Relaxed surfaces of Fe7Ni2 (P-3m1)

Miller indices refer to the conventional cell with roughly a = 4.0 Å, c = 7.4 Å. A slab's termination, or an adsorbate's site, needn't be the most stable one. Unless it was free, the lattice is the bulk crystal's, which may come from another functional.

A (01-13) slab with O added as an adsorbate (70 Fe, 20 Ni and 1 O atoms, net moment 216.7 μB), relaxed in r2SCAN with the first 54 atoms held:
91
Lattice="8.0693 0 0 -2.0173 12.8366 0 0 0 22.2267" pbc="T T F"
Fe 0 1.389 5.822
Fe 4.035 1.389 5.822
Fe 2.017 2.902 5.825
Fe 6.052 2.902 5.825
Fe 2.017 5.771 5.813
Fe 6.052 5.771 5.813
Fe 2.017 8.556 5.811
Fe 6.052 8.556 5.811
Fe 2.017 11.441 5.824
Fe 6.052 11.441 5.824
Fe 0 4.28 5.852
Fe 4.035 4.28 5.852
Fe 0 9.996 5.873
Fe 4.035 9.996 5.873
Ni 2.017 0.02 5.959
Ni 6.052 0.02 5.959
Ni 0 7.148 5.951
Ni 4.035 7.148 5.951
Fe 0 0.013 7.848
Fe 4.035 0.013 7.848
Fe 2.017 1.453 7.84
Fe 6.052 1.453 7.84
Ni 0 2.848 7.837
Ni 4.035 2.848 7.837
Fe 2.017 4.292 7.819
Fe 6.052 4.292 7.819
Fe 0 5.699 7.844
Fe 4.035 5.699 7.844
Ni 2.017 9.993 7.835
Ni 6.052 9.993 7.835
Fe 0 11.416 7.842
Fe 4.035 11.416 7.842
Fe 2.017 7.135 7.857
Fe 6.052 7.135 7.857
Fe 0 8.572 7.853
Fe 4.035 8.572 7.853
Ni 2.017 0.01 9.852
Ni 6.052 0.01 9.852
Fe 0 1.435 9.864
Fe 4.035 1.435 9.864
Fe 2.017 2.853 9.863
Fe 6.052 2.853 9.863
Fe 0 4.272 9.863
Fe 4.035 4.272 9.863
Ni 2.017 5.697 9.875
Ni 6.052 5.697 9.875
Fe 0 7.13 9.852
Fe 4.035 7.13 9.852
Fe 2.017 8.564 9.857
Fe 6.052 8.564 9.857
Fe 0 9.98 9.87
Fe 4.035 9.98 9.87
Fe 2.017 11.413 9.875
Fe 6.052 11.413 9.875
Fe 4.04 0.011 11.874
Fe 8.064 0.011 11.877
Fe 2.018 1.42 11.892
Fe 6.051 1.412 11.902
Ni -0.001 2.845 11.877
Ni 4.036 2.856 11.89
Fe 2.024 4.243 11.875
Fe 6.046 4.244 11.874
Fe 0 5.663 11.871
Fe 4.034 5.697 11.888
Fe 2.002 7.124 11.911
Fe 6.067 7.124 11.911
Ni 0 8.547 11.865
Ni 4.034 8.548 11.914
Fe 2.006 9.968 11.893
Fe 6.064 9.967 11.893
Fe 0 11.422 11.858
Fe 4.035 11.404 11.87
Ni 2.038 5.635 13.766
Ni 6.031 5.634 13.766
Ni 2.041 11.423 13.77
Ni 6.028 11.422 13.771
Fe -0.007 1.43 13.874
Fe 4.041 1.42 13.868
Fe 2.026 2.782 13.902
Fe 6.045 2.793 13.897
Fe 0.002 4.252 13.876
Fe 4.033 4.293 13.914
Fe 4.035 7.118 13.916
Fe 1.944 8.527 13.925
Fe 6.125 8.531 13.924
Fe 4.034 9.943 13.936
Fe -0.002 12.814 13.885
Fe 4.036 12.778 13.92
Fe -0.001 6.889 13.966
Fe 0.001 10.179 13.99
O -0.001 8.527 14.87

A (01-13) slab with O added as an adsorbate (70 Fe, 20 Ni and 1 O atoms, net moment 216.4 μB), relaxed in r2SCAN with the first 54 atoms held:
91
Lattice="8.0693 0 0 -2.0173 12.8366 0 0 0 22.2267" pbc="T T F"
Fe 0 1.389 5.822
Fe 4.035 1.389 5.822
Fe 2.017 2.902 5.825
Fe 6.052 2.902 5.825
Fe 2.017 5.771 5.813
Fe 6.052 5.771 5.813
Fe 2.017 8.556 5.811
Fe 6.052 8.556 5.811
Fe 2.017 11.441 5.824
Fe 6.052 11.441 5.824
Fe 0 4.28 5.852
Fe 4.035 4.28 5.852
Fe 0 9.996 5.873
Fe 4.035 9.996 5.873
Ni 2.017 0.02 5.959
Ni 6.052 0.02 5.959
Ni 0 7.148 5.951
Ni 4.035 7.148 5.951
Fe 0 0.013 7.848
Fe 4.035 0.013 7.848
Fe 2.017 1.453 7.84
Fe 6.052 1.453 7.84
Ni 0 2.848 7.837
Ni 4.035 2.848 7.837
Fe 2.017 4.292 7.819
Fe 6.052 4.292 7.819
Fe 0 5.699 7.844
Fe 4.035 5.699 7.844
Ni 2.017 9.993 7.835
Ni 6.052 9.993 7.835
Fe 0 11.416 7.842
Fe 4.035 11.416 7.842
Fe 2.017 7.135 7.857
Fe 6.052 7.135 7.857
Fe 0 8.572 7.853
Fe 4.035 8.572 7.853
Ni 2.017 0.01 9.852
Ni 6.052 0.01 9.852
Fe 0 1.435 9.864
Fe 4.035 1.435 9.864
Fe 2.017 2.853 9.863
Fe 6.052 2.853 9.863
Fe 0 4.272 9.863
Fe 4.035 4.272 9.863
Ni 2.017 5.697 9.875
Ni 6.052 5.697 9.875
Fe 0 7.13 9.852
Fe 4.035 7.13 9.852
Fe 2.017 8.564 9.857
Fe 6.052 8.564 9.857
Fe 0 9.98 9.87
Fe 4.035 9.98 9.87
Fe 2.017 11.413 9.875
Fe 6.052 11.413 9.875
Fe 0.013 0.009 11.905
Fe 4.025 0.009 11.905
Fe 2.019 1.421 11.874
Fe 6.054 1.409 11.923
Ni 0.006 2.847 11.904
Ni 4.033 2.848 11.903
Fe 6.054 4.249 11.89
Fe 2.019 4.276 11.861
Fe -0.001 5.693 11.875
Fe 4.039 5.692 11.874
Fe 2.02 7.125 11.888
Fe 6.053 7.123 11.881
Ni 0.001 8.539 11.885
Ni 4.037 8.547 11.892
Fe 2.022 9.96 11.87
Fe 6.051 9.961 11.867
Fe 0.002 11.389 11.862
Fe 4.037 11.41 11.873
Ni 2.02 5.67 13.759
Ni 6.056 5.696 13.77
Fe 6.05 8.528 13.849
Ni 2.034 11.36 13.772
Ni 6.04 11.358 13.77
Fe 6.054 2.756 13.911
Fe 2.021 2.901 13.879
Fe -0.025 4.319 13.897
Fe 4.066 4.318 13.898
Fe 0.009 7.093 13.906
Fe 4.033 7.086 13.901
Fe 2.027 8.529 13.85
Fe 0.004 9.947 13.896
Fe 4.037 9.967 13.929
Fe 4.037 12.788 13.914
Fe 0.055 1.415 13.979
Fe 3.983 1.412 13.976
Fe 0.002 12.645 13.958
O 2.002 1.388 14.967

A (01-13) slab (70 Fe and 20 Ni atoms, net moment 215.9 μB), relaxed in r2SCAN with the first 54 atoms held:
90
Lattice="8.0693 0 0 -2.0173 12.8366 0 0 0 22.2267" pbc="T T F"
Fe 0 1.389 5.822
Fe 4.035 1.389 5.822
Fe 2.017 2.902 5.825
Fe 6.052 2.902 5.825
Fe 2.017 5.771 5.813
Fe 6.052 5.771 5.813
Fe 2.017 8.556 5.811
Fe 6.052 8.556 5.811
Fe 2.017 11.441 5.824
Fe 6.052 11.441 5.824
Fe 0 4.28 5.852
Fe 4.035 4.28 5.852
Fe 0 9.996 5.873
Fe 4.035 9.996 5.873
Ni 2.017 0.02 5.959
Ni 6.052 0.02 5.959
Ni 0 7.148 5.951
Ni 4.035 7.148 5.951
Fe 0 0.013 7.848
Fe 4.035 0.013 7.848
Fe 2.017 1.453 7.84
Fe 6.052 1.453 7.84
Ni 0 2.848 7.837
Ni 4.035 2.848 7.837
Fe 2.017 4.292 7.819
Fe 6.052 4.292 7.819
Fe 0 5.699 7.844
Fe 4.035 5.699 7.844
Ni 2.017 9.993 7.835
Ni 6.052 9.993 7.835
Fe 0 11.416 7.842
Fe 4.035 11.416 7.842
Fe 2.017 7.135 7.857
Fe 6.052 7.135 7.857
Fe 0 8.572 7.853
Fe 4.035 8.572 7.853
Ni 2.017 0.01 9.852
Ni 6.052 0.01 9.852
Fe 0 1.435 9.864
Fe 4.035 1.435 9.864
Fe 2.017 2.853 9.863
Fe 6.052 2.853 9.863
Fe 0 4.272 9.863
Fe 4.035 4.272 9.863
Ni 2.017 5.697 9.875
Ni 6.052 5.697 9.875
Fe 0 7.13 9.852
Fe 4.035 7.13 9.852
Fe 2.017 8.564 9.857
Fe 6.052 8.564 9.857
Fe 0 9.98 9.87
Fe 4.035 9.98 9.87
Fe 2.017 11.413 9.875
Fe 6.052 11.413 9.875
Fe 0 0.005 11.884
Fe 4.035 0.005 11.883
Fe 2.017 1.412 11.906
Fe 6.052 1.412 11.907
Ni 0 2.855 11.89
Ni 4.035 2.855 11.891
Fe 2.018 4.251 11.886
Fe 6.051 4.251 11.886
Fe 0 5.69 11.878
Fe 4.035 5.691 11.879
Fe 2.017 7.124 11.888
Fe 6.052 7.124 11.888
Ni 0 8.548 11.893
Ni 4.035 8.547 11.893
Fe 2.018 9.967 11.875
Fe 6.052 9.968 11.875
Fe 0 11.406 11.869
Fe 4.035 11.406 11.869
Ni 2.018 5.679 13.769
Ni 6.051 5.678 13.769
Ni 2.018 11.393 13.775
Ni 6.051 11.392 13.775
Fe 0 1.42 13.876
Fe 4.035 1.42 13.876
Fe 2.017 2.797 13.905
Fe 6.052 2.798 13.905
Fe 0 4.31 13.901
Fe 4.035 4.311 13.902
Fe 0 7.093 13.901
Fe 4.035 7.096 13.903
Fe 2.016 8.54 13.855
Fe 6.053 8.54 13.855
Fe 0 9.984 13.913
Fe 4.034 9.981 13.916
Fe 0 12.769 13.912
Fe 4.035 12.768 13.912

A (01-13) slab with O2H added as an adsorbate (70 Fe, 1 H, 20 Ni and 2 O atoms, net moment 217 μB), relaxed in r2SCAN with the first 54 atoms held:
93
Lattice="8.0693 0 0 -2.0173 12.8366 0 0 0 22.2267" pbc="T T F"
Fe 0 1.389 5.822
Fe 4.035 1.389 5.822
Fe 2.017 2.902 5.825
Fe 6.052 2.902 5.825
Fe 2.017 5.771 5.813
Fe 6.052 5.771 5.813
Fe 2.017 8.556 5.811
Fe 6.052 8.556 5.811
Fe 2.017 11.441 5.824
Fe 6.052 11.441 5.824
Fe 0 4.28 5.852
Fe 4.035 4.28 5.852
Fe 0 9.996 5.873
Fe 4.035 9.996 5.873
Ni 2.017 0.02 5.959
Ni 6.052 0.02 5.959
Ni 0 7.148 5.951
Ni 4.035 7.148 5.951
Fe 0 0.013 7.848
Fe 4.035 0.013 7.848
Fe 2.017 1.453 7.84
Fe 6.052 1.453 7.84
Ni 0 2.848 7.837
Ni 4.035 2.848 7.837
Fe 2.017 4.292 7.819
Fe 6.052 4.292 7.819
Fe 0 5.699 7.844
Fe 4.035 5.699 7.844
Ni 2.017 9.993 7.835
Ni 6.052 9.993 7.835
Fe 0 11.416 7.842
Fe 4.035 11.416 7.842
Fe 2.017 7.135 7.857
Fe 6.052 7.135 7.857
Fe 0 8.572 7.853
Fe 4.035 8.572 7.853
Ni 2.017 0.01 9.852
Ni 6.052 0.01 9.852
Fe 0 1.435 9.864
Fe 4.035 1.435 9.864
Fe 2.017 2.853 9.863
Fe 6.052 2.853 9.863
Fe 0 4.272 9.863
Fe 4.035 4.272 9.863
Ni 2.017 5.697 9.875
Ni 6.052 5.697 9.875
Fe 0 7.13 9.852
Fe 4.035 7.13 9.852
Fe 2.017 8.564 9.857
Fe 6.052 8.564 9.857
Fe 0 9.98 9.87
Fe 4.035 9.98 9.87
Fe 2.017 11.413 9.875
Fe 6.052 11.413 9.875
Ni -0.003 2.854 11.871
Ni 4.04 2.863 11.88
Fe 2.019 4.239 11.924
Fe 6.053 4.243 11.924
Fe -0.012 5.7 11.88
Fe 4.035 5.696 11.864
Fe 2.019 7.131 11.86
Fe 6.055 7.134 11.856
Ni 4.035 8.549 11.887
Ni 0 8.557 11.882
Fe 2.019 9.96 11.861
Fe 6.05 9.96 11.861
Fe 0 11.394 11.858
Fe 4.035 11.395 11.858
Fe 2.018 12.819 11.865
Fe 6.053 12.818 11.868
Fe 2.019 1.426 11.963
Fe 6.051 1.421 11.958
Ni 1.999 5.738 13.752
Ni 6.069 5.748 13.801
Fe 2.022 8.543 13.831
Fe 6.057 8.555 13.83
Ni 2.019 11.343 13.766
Ni 6.055 11.342 13.768
Fe 4.034 1.24 13.902
Fe 0.001 1.252 13.902
Fe 0.011 7.147 13.885
Fe 4.032 7.147 13.893
Fe 0.006 9.968 13.927
Fe 4.035 9.965 13.926
Fe -0.002 12.686 13.921
Fe 4.038 12.687 13.923
Fe 0.004 4.422 13.95
Fe 4.027 4.447 13.982
Fe 2.024 2.727 14.074
Fe 6.046 2.713 14.065
O -0.026 2.826 14.927
O 4.013 2.814 14.92
H 4.864 5.864 14.921

A (11-20) slab (42 Fe and 12 Ni atoms, net moment 128.9 μB), relaxed in r2SCAN:
54
Lattice="6.9882 0 0 0 7.4094 0 0 0 24.2266" pbc="T T F"
Fe 0 0 7.113
Fe 2.346 0.809 7.052
Fe 6.967 2.452 7.088
Fe 2.291 3.342 7.08
Fe 4.697 4.068 7.08
Fe 0.021 4.957 7.088
Fe 4.642 6.6 7.052
Ni 4.639 1.635 7.201
Ni 2.35 5.774 7.201
Fe 3.494 0 9.09
Fe 5.828 0.804 9.086
Ni 1.171 1.635 9.086
Fe 3.475 2.478 9.081
Fe 5.832 3.294 9.094
Fe 1.157 4.115 9.094
Fe 3.513 4.931 9.081
Ni 5.817 5.774 9.086
Fe 1.16 6.605 9.086
Fe 0 0 11.114
Fe 2.328 0.817 11.113
Ni 4.658 1.637 11.091
Fe 0.002 2.469 11.108
Fe 2.328 3.294 11.113
Fe 4.66 4.115 11.113
Fe 6.986 4.94 11.108
Ni 2.33 5.772 11.091
Fe 4.66 6.593 11.113
Fe 3.494 0 13.113
Fe 5.823 0.817 13.114
Ni 1.164 1.637 13.135
Fe 3.496 2.469 13.118
Fe 5.822 3.294 13.114
Fe 1.166 4.115 13.114
Fe 3.492 4.94 13.118
Ni 5.824 5.772 13.135
Fe 1.166 6.593 13.114
Fe 0 0 15.137
Fe 2.334 0.804 15.14
Ni 4.665 1.635 15.14
Fe 6.969 2.478 15.146
Fe 2.338 3.294 15.132
Fe 4.651 4.115 15.132
Fe 0.019 4.931 15.146
Ni 2.323 5.774 15.14
Fe 4.654 6.605 15.14
Ni 1.144 1.635 17.026
Ni 5.844 5.774 17.026
Fe 3.494 0 17.114
Fe 3.473 2.452 17.138
Fe 5.785 3.342 17.147
Fe 1.203 4.068 17.147
Fe 3.515 4.957 17.138
Fe 5.84 0.809 17.175
Fe 1.148 6.6 17.175

A (01-13) slab (42 Fe and 12 Ni atoms, net moment 129.5 μB), relaxed in r2SCAN:
54
Lattice="4.0346 0 0 -2.0173 12.8366 0 0 0 24.2435" pbc="T T F"
Fe 0 1.392 7.073
Fe 2.017 2.907 7.074
Fe 0 4.284 7.105
Fe 2.017 5.78 7.063
Fe 2.017 8.561 7.063
Fe 0 9.999 7.116
Fe 2.017 11.444 7.072
Ni 2.017 0.021 7.205
Ni 0 7.154 7.203
Fe 0 0.012 9.095
Fe 2.017 1.454 9.087
Ni 0 2.85 9.09
Fe 2.017 4.297 9.065
Fe 0 5.704 9.096
Fe 2.017 7.137 9.108
Fe 0 8.574 9.105
Ni 2.017 9.992 9.086
Fe 0 11.414 9.081
Ni 2.017 0.009 11.092
Fe 0 1.437 11.119
Fe 2.017 2.864 11.109
Fe 0 4.279 11.118
Ni 2.017 5.699 11.117
Fe 0 7.134 11.111
Fe 2.017 8.564 11.121
Fe 0 9.984 11.126
Fe 2.017 11.415 11.116
Fe 2.017 1.426 13.133
Ni 0 2.861 13.126
Fe 2.017 4.281 13.125
Fe 0 5.696 13.134
Fe 2.017 7.123 13.125
Fe 2.017 9.982 13.127
Fe 0 11.413 13.117
Fe 2.017 12.832 13.123
Ni 0 8.551 13.151
Fe 0 1.422 15.136
Fe 2.017 2.856 15.147
Fe 2.017 8.548 15.148
Fe 0 12.823 15.139
Fe 0 4.263 15.179
Ni 2.017 5.71 15.153
Fe 0 7.106 15.156
Fe 0 9.983 15.163
Ni 2.017 11.404 15.158
Ni 2.017 1.406 17.041
Ni 0 8.539 17.038
Fe 2.017 4.276 17.138
Fe 0 11.397 17.128
Fe 0 -0.001 17.181
Fe 0 2.78 17.181
Fe 0 5.653 17.17
Fe 2.017 7.167 17.17
Fe 2.017 9.953 17.172

A (21-30) slab (56 Fe and 16 Ni atoms, net moment 172.3 μB), relaxed in r2SCAN:
72
Lattice="7.4094 0 0 0 10.6746 0 0 0 24.2649" pbc="T T F"
Fe 3.949 9.874 7.151
Fe 6.474 9.889 7.172
Ni 1.516 9.821 7.317
Fe 4.903 7.609 7.544
Fe 2.416 7.614 7.567
Fe 7.35 7.615 7.564
Fe 0.801 5.331 7.932
Fe 3.334 5.379 7.96
Ni 5.764 5.352 8.079
Fe 6.606 3.061 8.317
Fe 4.087 3.046 8.359
Ni 1.644 3.104 8.494
Fe 2.526 0.848 8.71
Fe 0.051 0.79 8.807
Fe 5.01 0.8 8.763
Ni 5.736 9.148 9.31
Fe 0.763 9.151 9.337
Fe 3.266 9.163 9.304
Ni 1.614 6.852 9.73
Fe 4.1 6.875 9.736
Fe 6.582 6.863 9.731
Fe 0.001 4.573 10.141
Fe 2.482 4.59 10.136
Fe 4.934 4.558 10.139
Fe 0.831 2.284 10.567
Fe 3.323 2.279 10.567
Ni 5.799 2.29 10.557
Ni 1.654 0.016 11.008
Fe 4.123 0.005 11.026
Fe 6.595 0 11.043
Fe 2.449 8.385 11.497
Fe 4.911 8.381 11.507
Fe 7.388 8.382 11.509
Fe 0.804 6.095 11.929
Fe 3.284 6.101 11.927
Ni 5.761 6.098 11.922
Ni 1.648 3.815 12.342
Fe 4.126 3.811 12.338
Fe 6.605 3.817 12.336
Fe 0.022 1.53 12.756
Fe 2.498 1.531 12.758
Fe 4.96 1.527 12.768
Fe 0.814 9.912 13.222
Fe 3.287 9.907 13.239
Ni 5.755 9.896 13.257
Ni 1.61 7.622 13.708
Fe 4.086 7.633 13.698
Fe 6.578 7.628 13.698
Fe -0.001 5.339 14.124
Fe 4.928 5.323 14.129
Fe 2.475 5.355 14.126
Fe 0.828 3.049 14.534
Fe 3.31 3.037 14.529
Ni 5.795 3.061 14.535
Fe 6.646 0.761 14.928
Fe 4.143 0.749 14.961
Ni 1.674 0.764 14.955
Fe 2.399 9.112 15.502
Fe 7.358 9.123 15.458
Fe 4.884 9.064 15.555
Ni 5.765 6.808 15.771
Fe 0.803 6.851 15.948
Fe 3.322 6.866 15.906
Ni 1.645 4.561 16.186
Fe 4.076 4.533 16.305
Fe 6.608 4.581 16.333
Fe 0.059 2.297 16.701
Fe 2.506 2.303 16.721
Fe 4.994 2.298 16.698
Ni 5.893 0.091 16.948
Fe 0.936 0.023 17.093
Fe 3.46 0.039 17.113

A (11-21) slab (42 Fe and 12 Ni atoms, net moment 130.5 μB), relaxed in r2SCAN with the first 20 atoms held:
54
Lattice="6.9882 0 0 3.4941 7.6791 0 0 0 25.6039" pbc="T T F"
Fe 8.153 5.83 10.748
Fe 3.494 6.619 10.963
Fe 5.823 7.408 11.178
Ni 4.659 0.517 11.392
Fe 6.988 1.325 11.612
Fe 2.329 2.118 11.828
Fe 4.659 2.911 12.044
Fe 6.988 3.704 12.26
Ni 2.329 4.512 12.48
Fe 4.659 5.3 12.695
Fe 6.988 6.089 12.909
Fe 9.318 6.878 13.124
Ni 4.659 7.667 13.339
Fe 3.494 0.795 13.559
Fe 5.823 1.588 13.775
Fe 1.165 2.381 13.991
Fe 3.494 3.174 14.207
Ni 5.823 3.982 14.426
Fe 8.153 4.77 14.641
Fe 3.494 5.559 14.856
Fe 10.117 7.528 7.176
Fe 2.186 0.76 7.362
Ni 4.554 1.535 7.655
Fe 6.917 2.295 7.729
Fe 2.258 3.195 7.939
Fe 4.663 3.904 8.119
Fe 6.999 4.753 8.332
Ni 9.351 5.532 8.625
Fe 4.693 6.329 8.734
Fe 7.004 7.131 8.991
Fe 5.799 0.24 9.281
Ni 1.141 1.03 9.467
Fe 3.459 1.842 9.672
Fe 5.819 2.662 9.88
Fe 8.14 3.437 10.084
Fe 3.498 4.232 10.289
Ni 5.823 5.047 10.517
Fe 5.831 6.327 15.075
Ni 8.152 7.136 15.295
Fe 6.983 0.267 15.511
Fe 2.351 1.064 15.72
Fe 4.66 1.869 15.93
Fe 7.02 2.653 16.122
Ni 2.348 3.466 16.357
Fe 4.615 4.296 16.7
Fe 6.984 5.024 16.813
Fe 9.318 5.832 17.067
Ni 4.656 6.673 17.121
Fe 6.988 7.416 17.472
Fe 5.818 0.571 17.651
Fe 1.244 1.312 17.859
Fe 3.589 2.178 18.056
Ni 5.955 2.9 18.114
Fe 8.231 3.698 18.419

A (12-31) slab (56 Fe and 16 Ni atoms, net moment 174 μB), relaxed in r2SCAN with the first 28 atoms held:
72
Lattice="8.4367 0 0 -3.613 9.5226 0 0 0 24.3966" pbc="T T F"
Ni 3.365 1.714 10.25
Ni 1.459 5.244 10.391
Fe -0.478 8.789 10.537
Fe 1.211 2.805 10.681
Fe -0.72 6.348 10.826
Fe 0.965 0.366 10.97
Fe -0.963 3.907 11.115
Fe 5.542 7.449 11.26
Fe 7.231 1.466 11.404
Ni 5.295 5.011 11.55
Ni 3.388 8.54 11.691
Fe 5.065 2.563 11.837
Fe 3.141 6.102 11.981
Fe 4.822 0.121 12.126
Fe 2.894 3.662 12.271
Fe 0.966 7.203 12.415
Fe 2.648 1.223 12.56
Fe 0.723 4.762 12.704
Ni -1.213 8.307 12.851
Ni 0.494 2.314 12.991
Fe -1.442 5.859 13.137
Fe -3.367 9.398 13.281
Fe 6.752 3.418 13.426
Fe 4.824 6.958 13.571
Fe 6.509 0.977 13.715
Fe 4.577 4.519 13.861
Fe 2.653 8.058 14.004
Ni 4.33 2.08 14.151
Fe 6.361 3.59 7.326
Fe 4.795 9.502 7.252
Fe 4.549 6.977 7.441
Fe 6.171 1.036 7.543
Ni 4.273 4.601 7.846
Ni 2.449 8.159 7.92
Fe 4.082 2.192 7.963
Fe 2.155 5.738 8.05
Fe 0.266 9.253 8.229
Fe 1.917 3.29 8.376
Fe -0.049 6.812 8.508
Fe 1.721 0.862 8.717
Fe -0.183 4.391 8.849
Ni -2.182 7.94 8.937
Ni -0.475 1.955 8.993
Fe 6.087 5.519 9.119
Fe 4.111 9.033 9.401
Fe 5.794 3.05 9.526
Fe 3.859 6.573 9.669
Fe 5.53 0.608 9.825
Fe 3.588 4.141 10.002
Fe 1.667 7.674 10.105
Ni 2.427 5.621 14.293
Fe 0.511 9.178 14.406
Fe 2.195 3.183 14.544
Fe 0.233 6.726 14.712
Fe 1.923 0.729 14.87
Fe -0.001 4.277 14.998
Fe -1.981 7.791 15.267
Fe -0.299 1.801 15.429
Ni 6.269 5.371 15.456
Ni 4.346 8.913 15.545
Fe 5.967 2.941 15.713
Fe 4.133 6.488 15.887
Fe 5.844 0.502 16.043
Fe 3.845 4.06 16.147
Fe 1.905 7.567 16.287
Fe 3.638 1.61 16.473
Fe 1.659 5.132 16.587
Ni -0.207 8.734 16.558
Ni 1.497 2.696 16.695
Fe -0.492 6.33 16.955
Fe 1.27 0.289 17.064
Fe -0.636 3.782 17.175

A (11-23) slab (49 Fe and 14 Ni atoms, net moment 152.6 μB), relaxed in r2SCAN:
63
Lattice="6.9882 0 0 3.4941 9.5669 0 0 0 24.5709" pbc="T T F"
Fe 4.509 3.12 7.166
Fe 8.071 6.347 7.239
Ni 4.62 9.464 7.309
Fe 3.436 0.61 7.636
Fe 6.908 3.847 7.625
Fe 3.431 7.072 7.626
Fe 5.824 1.265 8.076
Fe 5.806 7.578 8.079
Ni 2.286 4.472 8.159
Fe 1.176 1.929 8.567
Fe 4.646 5.111 8.568
Ni 8.12 8.292 8.632
Fe 3.482 2.542 9.158
Fe 6.972 5.715 9.177
Fe 3.439 8.913 9.197
Fe 2.33 0.001 9.68
Ni 5.814 3.2 9.69
Fe 2.345 6.362 9.666
Fe 4.669 0.644 10.196
Fe 8.166 3.803 10.199
Ni 4.671 6.995 10.202
Fe 6.988 1.279 10.704
Fe 3.501 4.464 10.73
Fe 6.991 7.655 10.724
Ni 2.333 1.914 11.245
Fe 5.811 5.086 11.263
Fe 9.309 8.287 11.26
Fe 4.655 2.547 11.769
Ni 8.142 5.724 11.751
Fe 4.655 8.921 11.756
Fe 6.988 3.186 12.285
Fe 3.485 6.374 12.297
Fe 6.997 9.566 12.274
Ni 5.834 0.649 12.82
Fe 2.333 3.825 12.801
Fe 5.828 7.019 12.815
Fe 1.177 1.286 13.308
Ni 4.655 4.459 13.326
Fe 8.162 7.652 13.311
Fe 3.487 1.908 13.841
Fe 3.491 8.285 13.847
Fe 6.988 5.093 13.867
Fe 5.81 2.569 14.372
Fe 2.319 5.729 14.374
Ni 5.811 8.944 14.369
Fe 4.643 0.01 14.905
Ni 1.174 3.173 14.881
Fe 4.658 6.372 14.891
Fe 7.004 0.658 15.394
Fe 3.506 3.83 15.413
Fe 7.043 7.026 15.374
Ni 9.35 7.647 15.938
Fe 2.342 1.261 16.003
Fe 5.813 4.443 16.004
Ni 4.702 1.9 16.412
Fe 8.152 5.107 16.495
Fe 4.677 8.361 16.492
Fe 7.068 2.525 16.946
Fe 3.552 5.763 16.935
Fe 7.052 8.867 16.945
Fe 5.906 0.025 17.332
Ni 5.862 6.475 17.262
Fe 2.479 3.253 17.405

A (01-12) slab (35 Fe and 10 Ni atoms, net moment 107.7 μB), relaxed in r2SCAN:
45
Lattice="4.0346 0 0 0 10.185 0 0 0 26.5658" pbc="T T F"
Fe 0 4.661 7.215
Fe 2.017 6.167 7.36
Ni 0 7.438 7.776
Fe 2.017 8.826 7.906
Fe 0 0.024 8.259
Fe 2.017 1.443 8.466
Ni 0 2.804 8.83
Fe 2.017 4.17 8.873
Fe 0 5.597 9.333
Fe 2.017 7.001 9.64
Fe 0 8.409 9.922
Ni 2.017 9.8 10.167
Fe 0 1.01 10.444
Fe 2.017 2.405 10.717
Fe 0 3.795 11.03
Ni 2.017 5.173 11.293
Fe 0 6.599 11.595
Fe 2.017 7.997 11.888
Fe 0 9.389 12.168
Fe 2.017 0.605 12.43
Ni 0 2.007 12.699
Fe 2.017 3.401 12.999
Fe 0 4.795 13.283
Fe 2.017 6.189 13.566
Ni 0 7.582 13.867
Fe 2.017 8.985 14.136
Fe 0 0.201 14.398
Fe 2.017 1.592 14.678
Fe 0 2.991 14.971
Ni 2.017 4.417 15.272
Fe 0 5.794 15.536
Fe 2.017 7.185 15.849
Fe 0 8.58 16.122
Ni 2.017 9.975 16.399
Fe 0 1.18 16.644
Fe 2.017 2.588 16.926
Fe 0 3.992 17.233
Fe 2.017 5.419 17.693
Ni 0 6.785 17.735
Fe 2.017 8.146 18.1
Fe 0 9.566 18.306
Fe 2.017 0.764 18.66
Ni 0 2.151 18.79
Fe 2.017 3.422 19.206
Fe 0 4.928 19.35

A (11-24) slab (56 Fe and 16 Ni atoms, net moment 174.2 μB), relaxed in r2SCAN with the first 28 atoms held:
72
Lattice="6.9882 0 0 0 10.955 0 0 0 24.9131" pbc="T T F"
Fe 3.494 8.169 10.415
Fe 2.329 5.564 10.562
Fe 1.165 2.972 10.721
Fe 0 0.368 10.867
Fe 5.823 8.725 11.021
Ni 4.659 6.117 11.163
Fe 3.494 3.525 11.324
Ni 2.329 0.934 11.484
Fe 1.165 9.281 11.626
Fe 0 6.683 11.78
Fe 5.823 4.079 11.926
Fe 4.659 1.486 12.086
Fe 3.494 9.837 12.232
Fe 2.329 7.239 12.385
Ni 1.165 4.631 12.528
Fe 0 2.04 12.688
Ni 5.823 10.403 12.848
Fe 4.659 7.795 12.991
Fe 3.494 5.197 13.144
Fe 2.329 2.593 13.29
Fe 1.165 0 13.45
Fe 0 8.351 13.596
Fe 5.823 5.753 13.75
Ni 4.659 3.145 13.892
Fe 3.494 0.554 14.052
Ni 2.329 8.917 14.213
Fe 1.165 6.309 14.355
Fe 0 3.711 14.509
Fe 6.779 8.066 7.334
Ni 1.117 10.463 7.284
Fe 4.505 2.851 7.624
Ni 5.877 5.383 7.575
Fe 3.439 0.162 7.721
Fe 2.32 8.499 7.824
Fe 1.163 5.941 7.973
Fe 6.983 3.358 8.098
Fe 5.82 0.77 8.236
Ni 4.617 9.1 8.479
Fe 3.503 6.462 8.558
Fe 1.182 1.309 8.843
Ni 2.283 3.908 8.807
Fe 6.932 9.66 9.081
Fe 5.783 7.066 9.217
Fe 4.621 4.451 9.364
Fe 3.483 1.852 9.494
Fe 2.325 10.21 9.653
Ni 1.162 7.604 9.799
Fe 0.009 5.005 9.955
Ni 5.829 2.417 10.11
Fe 4.663 10.774 10.244
Fe 5.824 1.125 14.677
Fe 4.658 9.475 14.813
Fe 3.504 6.876 14.947
Fe 2.337 4.261 15.105
Ni 1.183 1.659 15.247
Fe 0.017 10.007 15.422
Ni 5.861 7.422 15.571
Fe 4.694 4.828 15.703
Fe 3.547 2.219 15.874
Fe 2.332 10.536 16.063
Fe 1.189 7.962 16.258
Fe 0.046 5.394 16.387
Fe 5.861 2.841 16.538
Ni 4.709 0.153 16.595
Ni 2.397 5.91 16.84
Fe 3.553 8.504 16.759
Fe 1.231 3.322 17.069
Fe 0.064 0.718 17.184
Fe 5.843 9.097 17.29
Fe 4.676 6.471 17.43
Fe 3.547 3.887 17.589
Fe 2.478 1.314 17.728
